Relaxed structures from a DFT study of Ag on Ga's site in GaN (P63mc)

They can include metastable forms and reference structures, such as a clean host or a free molecule. Learned potentials proposed many of the starting structures, and made any amorphous part.

A periodic cell (1 Ag, 149 Ga and 150 N atoms, charge -2), relaxed in DD-r2SCAN (18.4% exact exchange):
300
Lattice="15.8551 0 0 -7.9275 13.7309 0 0 0 15.4707" pbc="T T T"
Ga 6.352 1.833 0.002
Ga 9.502 1.833 0.002
Ga 7.927 4.58 0
Ga -3.179 7.332 0.002
Ga 3.178 7.332 0.002
Ga 6.344 7.322 0
Ga 9.51 7.322 0
Ga -4.754 10.059 0.002
Ga 4.752 10.059 0.002
Ag -0.001 1.831 0.067
N 3.18 1.829 1.946
N 6.348 1.834 1.95
N 9.506 1.834 1.95
N 12.673 1.829 1.946
N -1.59 4.587 1.946
N 1.589 4.587 1.946
N 4.757 4.577 1.946
N 7.927 4.579 1.947
N 11.097 4.577 1.946
N -3.177 7.327 1.95
N -0.001 7.325 1.943
N 3.176 7.328 1.95
N 6.343 7.322 1.947
N 9.511 7.322 1.947
N -4.756 10.062 1.95
N -1.587 10.069 1.945
N 1.585 10.069 1.945
N 4.755 10.063 1.95
N 7.927 10.069 1.946
N -6.336 12.808 1.946
N -3.17 12.815 1.943
N -0.001 12.816 1.945
N 3.169 12.815 1.943
N 6.335 12.808 1.946
N -0.001 1.831 2.292
Ga 1.588 0.914 2.594
Ga 4.754 0.918 2.572
Ga 7.927 0.916 2.579
Ga 11.099 0.918 2.572
Ga 14.266 0.914 2.594
Ga -0.001 3.666 2.594
Ga 3.159 3.655 2.57
Ga 6.339 3.662 2.576
Ga 9.515 3.662 2.576
Ga 12.694 3.655 2.57
Ga -1.587 6.405 2.572
Ga 1.586 6.405 2.572
Ga 4.755 6.406 2.576
Ga 7.927 6.408 2.578
Ga 11.099 6.406 2.576
Ga -3.172 9.154 2.579
Ga -0.001 9.152 2.572
Ga 3.171 9.154 2.579
Ga 6.343 9.156 2.576
Ga 9.511 9.156 2.576
Ga -4.76 11.9 2.572
Ga -1.588 11.901 2.572
Ga 1.587 11.901 2.572
Ga 4.759 11.9 2.572
Ga 7.927 11.913 2.57
N 4.766 0.914 4.523
N 7.927 0.914 4.526
N 11.088 0.914 4.523
N 3.172 3.663 4.524
N 6.343 3.663 4.523
N 9.51 3.663 4.523
N 12.682 3.663 4.524
N -1.59 6.417 4.523
N 1.589 6.417 4.523
N 4.758 6.409 4.523
N 7.927 6.408 4.525
N 11.096 6.409 4.523
N -3.17 9.155 4.526
N -0.001 9.156 4.521
N 3.169 9.155 4.526
N 6.341 9.152 4.524
N 9.512 9.152 4.524
N -4.751 11.892 4.523
N -1.584 11.899 4.521
N 1.583 11.899 4.521
N 4.75 11.892 4.523
N 7.927 11.898 4.524
N 1.62 0.895 4.564
N 14.233 0.895 4.564
N -0.001 3.703 4.564
Ga -0.001 1.831 5.088
Ga 3.178 1.829 5.162
Ga 6.343 1.83 5.154
Ga 9.511 1.83 5.154
Ga 12.675 1.829 5.162
Ga -1.589 4.585 5.162
Ga 1.587 4.585 5.162
Ga 4.754 4.576 5.152
Ga 7.927 4.577 5.156
Ga 11.1 4.576 5.152
Ga -3.172 7.325 5.154
Ga -0.001 7.323 5.151
Ga 3.171 7.325 5.154
Ga 6.341 7.323 5.156
Ga 9.513 7.323 5.156
Ga -4.756 10.068 5.154
Ga -1.585 10.07 5.155
Ga 1.584 10.07 5.155
Ga 4.755 10.068 5.154
Ga 7.927 10.071 5.152
Ga -6.337 12.809 5.162
Ga -3.172 12.816 5.151
Ga -0.001 12.814 5.155
Ga 3.17 12.816 5.151
Ga 6.336 12.809 5.162
N -0.001 1.831 7.071
N 3.18 1.834 7.106
N 6.344 1.832 7.1
N 9.509 1.832 7.1
N 12.674 1.834 7.106
N -1.594 4.584 7.106
N 1.592 4.584 7.106
N 4.761 4.58 7.097
N 7.927 4.578 7.102
N 11.092 4.58 7.097
N -3.174 7.325 7.1
N -0.001 7.326 7.097
N 3.173 7.325 7.1
N 6.342 7.323 7.102
N 9.512 7.323 7.102
N -4.757 10.066 7.1
N -1.586 10.07 7.102
N 1.584 10.07 7.102
N 4.755 10.066 7.1
N 7.927 10.063 7.097
N -6.341 12.806 7.106
N -3.169 12.814 7.097
N -0.001 12.815 7.102
N 3.168 12.814 7.097
N 6.339 12.806 7.106
Ga 1.579 0.919 7.714
Ga 4.758 0.914 7.734
Ga 7.927 0.916 7.736
Ga 11.096 0.914 7.734
Ga 14.275 0.919 7.714
Ga -0.001 3.655 7.714
Ga 3.174 3.664 7.73
Ga 6.341 3.662 7.735
Ga 9.513 3.662 7.735
Ga 12.679 3.664 7.73
Ga -1.586 6.41 7.734
Ga 1.585 6.41 7.734
Ga 4.756 6.408 7.735
Ga 7.927 6.408 7.736
Ga 11.098 6.408 7.735
Ga -3.172 9.154 7.736
Ga -0.001 9.153 7.737
Ga 3.171 9.154 7.736
Ga 6.342 9.154 7.735
Ga 9.512 9.154 7.735
Ga -4.755 11.899 7.734
Ga -1.587 11.901 7.737
Ga 1.586 11.901 7.737
Ga 4.754 11.899 7.734
Ga 7.927 11.896 7.73
N 1.586 0.915 9.659
N 4.762 0.912 9.673
N 7.927 0.915 9.679
N 11.092 0.912 9.673
N 14.268 0.915 9.659
N -0.001 3.663 9.659
N 3.178 3.666 9.665
N 6.342 3.662 9.678
N 9.511 3.662 9.678
N 12.676 3.666 9.665
N -1.586 6.415 9.673
N 1.585 6.415 9.673
N 4.756 6.409 9.678
N 7.927 6.408 9.68
N 11.097 6.409 9.678
N -3.171 9.154 9.679
N -0.001 9.155 9.681
N 3.17 9.154 9.679
N 6.341 9.153 9.678
N 9.513 9.153 9.678
N -4.751 11.897 9.673
N -1.586 11.9 9.681
N 1.584 11.9 9.681
N 4.749 11.897 9.673
N 7.927 11.892 9.665
Ga -0.001 1.831 10.309
Ga 3.171 1.833 10.299
Ga 6.34 1.83 10.317
Ga 9.514 1.83 10.317
Ga 12.683 1.833 10.299
Ga -1.588 4.576 10.299
Ga 1.587 4.576 10.299
Ga 4.754 4.576 10.316
Ga 7.927 4.576 10.316
Ga 11.1 4.576 10.316
Ga -3.17 7.322 10.317
Ga -0.001 7.321 10.32
Ga 3.169 7.322 10.317
Ga 6.34 7.324 10.316
Ga 9.514 7.324 10.316
Ga -4.757 10.071 10.317
Ga -1.586 10.069 10.317
Ga 1.585 10.069 10.318
Ga 4.756 10.071 10.317
Ga 7.927 10.071 10.316
Ga -6.344 12.814 10.299
Ga -3.174 12.817 10.32
Ga -0.001 12.816 10.317
Ga 3.173 12.817 10.32
Ga 6.343 12.814 10.299
N -0.001 1.831 12.239
N 3.185 1.842 12.223
N 12.668 1.842 12.223
N -1.603 4.585 12.223
N 1.602 4.585 12.223
N -6.345 12.797 12.223
N 6.343 12.797 12.223
N 6.344 1.832 12.256
N 9.51 1.832 12.256
N 4.761 4.58 12.257
N 7.927 4.578 12.258
N 11.092 4.58 12.257
N -3.174 7.325 12.256
N -0.001 7.321 12.26
N 3.172 7.325 12.256
N 6.342 7.323 12.258
N 9.512 7.323 12.258
N -4.757 10.067 12.256
N -1.586 10.07 12.26
N 1.585 10.07 12.26
N 4.755 10.067 12.256
N 7.927 10.063 12.257
N -3.174 12.817 12.26
N -0.001 12.815 12.26
N 3.172 12.817 12.26
Ga 1.595 0.91 12.887
Ga 4.746 0.922 12.902
Ga 7.927 0.918 12.895
Ga 11.108 0.922 12.902
Ga 14.259 0.91 12.887
Ga -0.001 3.673 12.887
Ga 3.164 3.658 12.886
Ga 6.34 3.66 12.894
Ga 9.514 3.66 12.894
Ga 12.69 3.658 12.886
Ga -1.587 6.396 12.902
Ga 1.586 6.396 12.902
Ga 4.754 6.407 12.894
Ga 7.927 6.408 12.892
Ga 11.1 6.407 12.894
Ga -0.001 9.149 12.897
Ga -3.174 9.153 12.895
Ga 3.172 9.153 12.895
Ga 6.341 9.156 12.894
Ga 9.513 9.156 12.894
Ga -4.768 11.906 12.902
Ga -1.59 11.903 12.897
Ga 1.589 11.902 12.897
Ga 4.767 11.906 12.902
Ga 7.927 11.908 12.886
N 1.822 0.778 14.728
N 14.032 0.778 14.728
N -0.001 3.936 14.728
N 4.804 0.92 14.839
N 7.927 0.916 14.837
N 11.049 0.92 14.839
N 3.179 3.667 14.83
N 6.347 3.667 14.839
N 9.507 3.667 14.839
N 12.675 3.667 14.83
N -1.614 6.448 14.839
N 1.613 6.448 14.839
N 4.763 6.41 14.839
N 7.927 6.408 14.837
N 11.091 6.41 14.839
N 6.343 9.147 14.839
N 9.511 9.147 14.839
N -3.172 9.154 14.837
N -0.001 9.157 14.839
N 3.171 9.154 14.837
N -4.737 11.856 14.839
N -1.583 11.898 14.839
N 1.582 11.898 14.839
N 4.735 11.856 14.839
N 7.927 11.89 14.83
Ga 3.171 1.82 15.459
Ga 12.683 1.82 15.459
Ga -1.576 4.583 15.459
Ga 1.575 4.583 15.459
Ga 4.75 4.574 15.467
Ga 11.104 4.574 15.467
Ga -0.001 7.313 15.459
Ga -1.587 10.069 15.467
Ga 1.586 10.069 15.467
Ga 7.927 10.076 15.467
Ga -6.333 12.821 15.459
Ga -3.181 12.821 15.459
Ga -0.001 12.817 15.467
Ga 3.179 12.821 15.459
Ga 6.331 12.821 15.459

The perfect supercell (150 Ga and 150 N atoms), relaxed in r2SCAN:
300
Lattice="15.919 0 0 -7.9595 13.7863 0 0 0 15.5531" pbc="T T T"
Ga -0.001 1.838 0
Ga 3.183 1.838 0
Ga 6.367 1.838 0
Ga 9.551 1.838 0
Ga 12.735 1.838 0
Ga -1.593 4.596 0
Ga 1.591 4.596 0
Ga 4.775 4.595 0
Ga 7.959 4.595 0
Ga 11.143 4.596 0
Ga -3.184 7.353 0
Ga -0.001 7.353 0
Ga 3.183 7.353 0
Ga 6.367 7.353 0
Ga 9.551 7.353 0
Ga -4.776 10.11 0
Ga -1.593 10.11 0
Ga 1.591 10.11 0
Ga 4.775 10.11 0
Ga 7.959 10.11 0
Ga -6.368 12.867 0
Ga -3.184 12.867 0
Ga -0.001 12.867 0
Ga 3.183 12.867 0
Ga 6.367 12.867 0
N -0.001 1.838 1.953
N 3.183 1.838 1.953
N 6.367 1.838 1.953
N 9.551 1.838 1.953
N 12.735 1.838 1.953
N -1.593 4.596 1.953
N 1.591 4.595 1.953
N 4.775 4.595 1.953
N 7.959 4.595 1.953
N 11.143 4.596 1.953
N -3.184 7.353 1.953
N -0.001 7.353 1.953
N 3.183 7.353 1.953
N 6.367 7.353 1.953
N 9.551 7.353 1.953
N -4.776 10.11 1.953
N -1.593 10.11 1.953
N 1.591 10.11 1.953
N 4.775 10.11 1.953
N 7.959 10.11 1.953
N -6.368 12.867 1.953
N -3.185 12.867 1.953
N -0.001 12.867 1.953
N 3.183 12.867 1.953
N 6.367 12.867 1.953
Ga 1.591 0.919 2.592
Ga 4.775 0.919 2.592
Ga 7.959 0.919 2.592
Ga 11.143 0.919 2.592
Ga 14.326 0.919 2.592
Ga -0.001 3.676 2.592
Ga 3.183 3.676 2.592
Ga 6.367 3.676 2.592
Ga 9.551 3.676 2.592
Ga 12.735 3.676 2.592
Ga -1.593 6.434 2.592
Ga 1.591 6.434 2.592
Ga 4.775 6.434 2.592
Ga 7.959 6.434 2.592
Ga 11.143 6.434 2.592
Ga -3.184 9.191 2.592
Ga -0.001 9.191 2.592
Ga 3.183 9.191 2.592
Ga 6.367 9.191 2.592
Ga 9.551 9.191 2.592
Ga -4.776 11.948 2.592
Ga -1.593 11.948 2.592
Ga 1.591 11.948 2.592
Ga 4.775 11.948 2.592
Ga 7.959 11.948 2.592
N 1.591 0.919 4.546
N 4.775 0.919 4.546
N 7.959 0.919 4.546
N 11.143 0.919 4.546
N 14.326 0.919 4.546
N -0.001 3.676 4.546
N 3.183 3.676 4.546
N 6.367 3.676 4.546
N 9.551 3.676 4.546
N 12.735 3.676 4.546
N -1.593 6.434 4.546
N 1.591 6.434 4.546
N 4.775 6.434 4.546
N 7.959 6.434 4.546
N 11.143 6.434 4.546
N -3.184 9.191 4.546
N -0.001 9.191 4.546
N 3.183 9.191 4.546
N 6.367 9.191 4.546
N 9.551 9.191 4.546
N -4.776 11.948 4.546
N -1.593 11.948 4.546
N 1.591 11.948 4.546
N 4.775 11.948 4.546
N 7.959 11.948 4.546
Ga -0.001 1.838 5.184
Ga 3.183 1.838 5.184
Ga 6.367 1.838 5.184
Ga 9.551 1.838 5.184
Ga 12.735 1.838 5.184
Ga -1.593 4.596 5.184
Ga 1.591 4.596 5.184
Ga 4.775 4.596 5.184
Ga 7.959 4.596 5.184
Ga 11.143 4.596 5.184
Ga -3.184 7.353 5.184
Ga -0.001 7.353 5.184
Ga 3.183 7.353 5.184
Ga 6.367 7.353 5.184
Ga 9.551 7.353 5.184
Ga -4.776 10.11 5.184
Ga -1.593 10.11 5.184
Ga 1.591 10.11 5.184
Ga 4.775 10.11 5.184
Ga 7.959 10.11 5.184
Ga -6.368 12.867 5.184
Ga -3.185 12.867 5.184
Ga -0.001 12.867 5.184
Ga 3.183 12.867 5.184
Ga 6.367 12.867 5.184
N -0.001 1.838 7.138
N 3.183 1.838 7.138
N 6.367 1.838 7.138
N 9.551 1.838 7.138
N 12.735 1.838 7.138
N -1.593 4.596 7.138
N 1.591 4.596 7.138
N 4.775 4.596 7.138
N 7.959 4.596 7.138
N 11.143 4.596 7.138
N -3.184 7.353 7.138
N -0.001 7.353 7.138
N 3.183 7.353 7.138
N 6.367 7.353 7.138
N 9.551 7.353 7.138
N -4.776 10.11 7.138
N -1.593 10.11 7.138
N 1.591 10.11 7.138
N 4.775 10.11 7.138
N 7.959 10.11 7.138
N -6.368 12.867 7.138
N -3.185 12.867 7.138
N -0.001 12.867 7.138
N 3.183 12.867 7.138
N 6.367 12.867 7.138
Ga 1.591 0.919 7.777
Ga 4.775 0.919 7.777
Ga 7.959 0.919 7.777
Ga 11.143 0.919 7.777
Ga 14.326 0.919 7.777
Ga -0.001 3.676 7.777
Ga 3.183 3.676 7.777
Ga 6.367 3.676 7.777
Ga 9.551 3.676 7.777
Ga 12.735 3.676 7.777
Ga -1.593 6.434 7.777
Ga 1.591 6.434 7.777
Ga 4.775 6.434 7.777
Ga 7.959 6.434 7.777
Ga 11.143 6.434 7.777
Ga -3.184 9.191 7.777
Ga -0.001 9.191 7.777
Ga 3.183 9.191 7.777
Ga 6.367 9.191 7.777
Ga 9.551 9.191 7.777
Ga -4.776 11.948 7.777
Ga -1.593 11.948 7.777
Ga 1.591 11.948 7.777
Ga 4.775 11.948 7.777
Ga 7.959 11.948 7.777
N 1.591 0.919 9.73
N 4.775 0.919 9.73
N 7.959 0.919 9.73
N 11.143 0.919 9.73
N 14.326 0.919 9.73
N -0.001 3.676 9.73
N 3.183 3.676 9.73
N 6.367 3.676 9.73
N 9.551 3.676 9.73
N 12.735 3.676 9.73
N -1.593 6.434 9.73
N 1.591 6.434 9.73
N 4.775 6.434 9.73
N 7.959 6.434 9.73
N 11.143 6.434 9.73
N -3.184 9.191 9.73
N -0.001 9.191 9.73
N 3.183 9.191 9.73
N 6.367 9.191 9.73
N 9.551 9.191 9.73
N -4.776 11.948 9.73
N -1.593 11.948 9.73
N 1.591 11.948 9.73
N 4.775 11.948 9.73
N 7.959 11.948 9.73
Ga -0.001 1.838 10.369
Ga 3.183 1.838 10.369
Ga 6.367 1.838 10.369
Ga 9.551 1.838 10.369
Ga 12.735 1.838 10.369
Ga -1.593 4.596 10.369
Ga 1.591 4.595 10.369
Ga 4.775 4.596 10.369
Ga 7.959 4.596 10.369
Ga 11.143 4.596 10.369
Ga -3.184 7.353 10.369
Ga -0.001 7.353 10.369
Ga 3.183 7.353 10.369
Ga 6.367 7.353 10.369
Ga 9.551 7.353 10.369
Ga -4.776 10.11 10.369
Ga -1.593 10.11 10.369
Ga 1.591 10.11 10.369
Ga 4.775 10.11 10.369
Ga 7.959 10.11 10.369
Ga -6.368 12.867 10.369
Ga -3.184 12.867 10.369
Ga -0.001 12.867 10.369
Ga 3.183 12.867 10.369
Ga 6.367 12.867 10.369
N -0.001 1.838 12.322
N 3.183 1.838 12.322
N 6.367 1.838 12.322
N 9.551 1.838 12.322
N 12.735 1.838 12.322
N -1.593 4.596 12.322
N 1.591 4.595 12.322
N 4.775 4.595 12.322
N 7.959 4.596 12.322
N 11.143 4.596 12.322
N -3.184 7.353 12.322
N -0.001 7.353 12.322
N 3.183 7.353 12.322
N 6.367 7.353 12.322
N 9.551 7.353 12.322
N -4.776 10.11 12.322
N -1.593 10.11 12.322
N 1.591 10.11 12.322
N 4.775 10.11 12.322
N 7.959 10.11 12.322
N -6.368 12.867 12.322
N -3.185 12.867 12.322
N -0.001 12.867 12.322
N 3.183 12.867 12.322
N 6.367 12.867 12.322
Ga 1.591 0.919 12.961
Ga 4.775 0.919 12.961
Ga 7.959 0.919 12.961
Ga 11.143 0.919 12.961
Ga 14.326 0.919 12.961
Ga -0.001 3.676 12.961
Ga 3.183 3.676 12.961
Ga 6.367 3.676 12.961
Ga 9.551 3.676 12.961
Ga 12.735 3.676 12.961
Ga -1.593 6.434 12.961
Ga 1.591 6.434 12.961
Ga 4.775 6.434 12.961
Ga 7.959 6.434 12.961
Ga 11.143 6.434 12.961
Ga -3.185 9.191 12.961
Ga -0.001 9.191 12.961
Ga 3.183 9.191 12.961
Ga 6.367 9.191 12.961
Ga 9.551 9.191 12.961
Ga -4.776 11.948 12.961
Ga -1.593 11.948 12.961
Ga 1.591 11.948 12.961
Ga 4.775 11.948 12.961
Ga 7.959 11.948 12.961
N 1.591 0.919 14.914
N 4.775 0.919 14.914
N 7.959 0.919 14.914
N 11.143 0.919 14.914
N 14.326 0.919 14.914
N -0.001 3.676 14.914
N 3.183 3.676 14.914
N 6.367 3.676 14.914
N 9.551 3.676 14.914
N 12.735 3.676 14.914
N -1.593 6.434 14.914
N 1.591 6.434 14.914
N 4.775 6.434 14.914
N 7.959 6.434 14.914
N 11.143 6.434 14.914
N -3.184 9.191 14.914
N -0.001 9.191 14.914
N 3.183 9.191 14.914
N 6.367 9.191 14.914
N 9.551 9.191 14.914
N -4.776 11.948 14.914
N -1.593 11.948 14.914
N 1.591 11.948 14.914
N 4.775 11.948 14.914
N 7.959 11.948 14.914

A periodic cell (1 Ag, 149 Ga and 150 N atoms, net moment 2 μB), relaxed in r2SCAN:
300
Lattice="15.919 0 0 -7.9595 13.7863 0 0 0 15.5531" pbc="T T T"
Ga 6.38 1.841 0.001
Ga 9.546 1.841 0.004
Ga 12.714 1.847 0.017
Ga -1.61 4.609 0.018
Ga 1.617 4.611 0.013
Ga 4.781 4.595 -0.001
Ga 7.96 4.597 0.001
Ga 11.14 4.597 0.003
Ga -3.189 7.356 0.004
Ga 0.001 7.354 0.001
Ga 3.192 7.357 0.003
Ga 6.37 7.351 0.001
Ga 9.55 7.351 0.001
Ga -4.772 10.098 0.001
Ga -1.59 10.109 -0.001
Ga 1.592 10.11 0.001
Ga 4.776 10.1 0.003
Ga 7.962 10.106 -0.001
Ga 6.367 12.837 0.013
Ga 0.001 12.866 -0.001
Ga 3.183 12.866 0.001
Ag 0.053 1.807 0.07
N 3.175 1.837 1.947
N -6.371 12.875 1.947
N -3.186 12.868 1.948
N 6.365 1.84 1.953
N 9.545 1.84 1.955
N 12.723 1.84 1.964
N -1.6 4.605 1.964
N 1.587 4.599 1.961
N 4.772 4.595 1.953
N 7.957 4.597 1.953
N 11.141 4.596 1.957
N -3.189 7.357 1.955
N -0.002 7.354 1.955
N 3.184 7.354 1.954
N 6.367 7.353 1.953
N 9.549 7.354 1.953
N -4.778 10.111 1.953
N -1.594 10.111 1.952
N 1.591 10.11 1.953
N 4.774 10.108 1.954
N 7.958 10.114 1.953
N -0.002 12.868 1.952
N 3.181 12.867 1.955
N 6.362 12.87 1.961
N -0.038 1.86 2.217
Ga 1.586 0.922 2.619
Ga 4.77 0.92 2.588
Ga 7.955 0.919 2.594
Ga 11.133 0.919 2.599
Ga 14.297 0.915 2.645
Ga -0.011 3.704 2.644
Ga 3.178 3.674 2.595
Ga 6.365 3.677 2.592
Ga 9.548 3.678 2.595
Ga 12.733 3.678 2.604
Ga -1.597 6.442 2.599
Ga 1.592 6.438 2.597
Ga 4.775 6.433 2.593
Ga 7.958 6.434 2.593
Ga 11.14 6.435 2.595
Ga -3.186 9.195 2.594
Ga -0.002 9.193 2.593
Ga 3.182 9.192 2.594
Ga 6.367 9.191 2.593
Ga 9.549 9.192 2.592
Ga -1.595 11.949 2.59
Ga 1.589 11.948 2.593
Ga 4.771 11.946 2.597
Ga -4.78 11.952 2.588
Ga 7.959 11.954 2.595
N 4.775 0.921 4.542
N 7.956 0.919 4.545
N 3.181 3.678 4.548
N 6.366 3.678 4.544
N 9.548 3.677 4.547
N 1.592 6.44 4.549
N 4.775 6.435 4.545
N 7.958 6.434 4.546
N 11.141 6.435 4.547
N -3.186 9.194 4.545
N -0.002 9.193 4.546
N 3.182 9.192 4.546
N 6.366 9.191 4.545
N 9.55 9.191 4.544
N -4.778 11.948 4.542
N -1.594 11.949 4.543
N 1.589 11.948 4.546
N 4.77 11.944 4.549
N 7.956 11.949 4.548
N 1.601 0.913 4.575
N 11.134 0.919 4.55
N 14.298 0.907 4.596
N -0.004 3.708 4.596
N 12.732 3.678 4.556
N -1.597 6.441 4.55
Ga -0.008 1.843 5.169
Ga 3.187 1.84 5.192
Ga 6.366 1.839 5.182
Ga 9.545 1.839 5.187
Ga 12.72 1.84 5.204
Ga -1.601 4.607 5.204
Ga 1.595 4.606 5.2
Ga 4.775 4.597 5.182
Ga 7.957 4.597 5.185
Ga 11.139 4.598 5.187
Ga -3.188 7.357 5.187
Ga -0.002 7.356 5.187
Ga 3.184 7.355 5.186
Ga 6.367 7.353 5.184
Ga 9.549 7.354 5.185
Ga -4.778 10.111 5.182
Ga -1.594 10.112 5.184
Ga 1.59 10.111 5.185
Ga 4.773 10.108 5.186
Ga 7.958 10.11 5.182
Ga -6.368 12.863 5.192
Ga -3.186 12.868 5.179
Ga -0.003 12.867 5.184
Ga 3.18 12.867 5.187
Ga 6.36 12.859 5.2
N -0.002 1.839 7.135
N 3.188 1.841 7.142
N 6.369 1.839 7.134
N 9.548 1.839 7.139
N 1.596 4.601 7.149
N 4.779 4.598 7.134
N 7.959 4.596 7.138
N 11.139 4.598 7.139
N -3.186 7.354 7.139
N -0.001 7.355 7.139
N 3.185 7.354 7.138
N 6.367 7.353 7.137
N 9.55 7.353 7.138
N -4.776 10.108 7.134
N -1.592 10.11 7.137
N 1.591 10.11 7.138
N 4.775 10.108 7.138
N 7.959 10.106 7.134
N -6.368 12.862 7.142
N -3.183 12.866 7.131
N -0.001 12.867 7.137
N 3.181 12.867 7.139
N 6.364 12.86 7.149
N 12.727 1.841 7.153
N -1.599 4.601 7.153
Ga 1.59 0.92 7.767
Ga 4.779 0.917 7.771
Ga 7.958 0.919 7.776
Ga 11.137 0.917 7.781
Ga 14.326 0.919 7.77
Ga -0.001 3.677 7.77
Ga 3.188 3.68 7.773
Ga 6.368 3.677 7.775
Ga 9.549 3.677 7.778
Ga 12.729 3.68 7.782
Ga -1.594 6.439 7.781
Ga 1.592 6.439 7.779
Ga 4.776 6.434 7.776
Ga 7.959 6.434 7.776
Ga 11.142 6.435 7.778
Ga -3.185 9.192 7.776
Ga -0.001 9.192 7.777
Ga 3.183 9.191 7.777
Ga 6.367 9.19 7.776
Ga 9.551 9.19 7.775
Ga -4.773 11.946 7.771
Ga -1.592 11.948 7.775
Ga 1.59 11.948 7.777
Ga 4.771 11.945 7.779
Ga 7.958 11.942 7.773
N 1.596 0.916 9.722
N 4.784 0.915 9.721
N 7.961 0.918 9.729
N 11.14 0.916 9.732
N 14.326 0.917 9.726
N 0.001 3.678 9.726
N 3.19 3.681 9.721
N 6.369 3.676 9.728
N 9.552 3.676 9.731
N 12.732 3.678 9.731
N -1.591 6.438 9.732
N 1.593 6.439 9.73
N 4.777 6.434 9.729
N 7.96 6.433 9.73
N 11.144 6.433 9.731
N -3.182 9.189 9.729
N 0.001 9.191 9.731
N 3.184 9.191 9.731
N 6.367 9.189 9.729
N 9.552 9.189 9.728
N -4.768 11.942 9.721
N -1.59 11.947 9.728
N 1.592 11.947 9.731
N 4.771 11.945 9.73
N 7.958 11.94 9.721
Ga 3.195 1.841 10.345
Ga -6.365 12.856 10.345
Ga 0.002 1.837 10.352
Ga 6.37 1.838 10.366
Ga 9.551 1.838 10.369
Ga 12.732 1.839 10.359
Ga -1.594 4.597 10.359
Ga 1.598 4.598 10.354
Ga 4.779 4.596 10.367
Ga 7.96 4.595 10.368
Ga 11.142 4.596 10.372
Ga -3.184 7.353 10.369
Ga 0.001 7.354 10.371
Ga 3.186 7.353 10.369
Ga 6.368 7.352 10.368
Ga 9.552 7.352 10.368
Ga -4.774 10.107 10.366
Ga -1.591 10.11 10.368
Ga 1.592 10.11 10.369
Ga 4.776 10.108 10.369
Ga 7.96 10.106 10.367
Ga -3.182 12.866 10.365
Ga 0 12.867 10.368
Ga 3.183 12.866 10.371
Ga 6.368 12.861 10.354
N 0.009 1.833 12.312
N 3.207 1.848 12.287
N 6.375 1.838 12.318
N 9.554 1.838 12.322
N 12.732 1.841 12.309
N -1.596 4.596 12.309
N 1.604 4.599 12.304
N 4.781 4.597 12.321
N 7.962 4.595 12.322
N 11.144 4.595 12.325
N -3.183 7.35 12.322
N 0.002 7.35 12.324
N 3.186 7.353 12.322
N 6.369 7.352 12.322
N 9.553 7.35 12.322
N -4.773 10.103 12.318
N -1.59 10.108 12.321
N 1.593 10.109 12.323
N 4.777 10.107 12.322
N 7.96 10.104 12.321
N -6.365 12.842 12.287
N -3.182 12.866 12.318
N 0.002 12.866 12.321
N 3.186 12.867 12.324
N 6.371 12.855 12.304
Ga 1.624 0.9 12.898
Ga 14.327 0.911 12.922
Ga 0.007 3.679 12.922
Ga 4.781 0.92 12.954
Ga 7.963 0.918 12.959
Ga 11.146 0.92 12.96
Ga 3.188 3.674 12.95
Ga 6.371 3.675 12.959
Ga 9.553 3.676 12.961
Ga 12.738 3.674 12.959
Ga -1.591 6.43 12.96
Ga 1.595 6.431 12.958
Ga 4.778 6.433 12.96
Ga 7.961 6.433 12.96
Ga 11.144 6.433 12.961
Ga -3.182 9.188 12.959
Ga 0.001 9.19 12.961
Ga 3.185 9.19 12.959
Ga 6.369 9.189 12.96
Ga 9.554 9.188 12.959
Ga -4.774 11.943 12.954
Ga -1.591 11.947 12.959
Ga 1.593 11.947 12.961
Ga 4.779 11.946 12.958
Ga 7.963 11.945 12.95
N 1.77 0.816 14.786
N 14.182 0.833 14.844
N 0.002 3.844 14.844
N 4.806 0.917 14.908
N 7.965 0.917 14.912
N 11.131 0.918 14.915
N 3.189 3.676 14.908
N 6.372 3.677 14.913
N 9.551 3.677 14.916
N 12.734 3.677 14.917
N -1.597 6.445 14.915
N 1.6 6.447 14.913
N 4.778 6.433 14.914
N 7.96 6.433 14.913
N 11.143 6.433 14.916
N -3.179 9.187 14.912
N 0.002 9.191 14.914
N 3.183 9.191 14.913
N 6.369 9.188 14.914
N 9.553 9.187 14.913
N -4.759 11.923 14.908
N -1.587 11.945 14.912
N 1.593 11.947 14.914
N 4.768 11.934 14.913
N 7.962 11.944 14.908
Ga 3.207 1.835 15.543
Ga -6.353 12.849 15.543
Ga -3.18 12.865 15.547
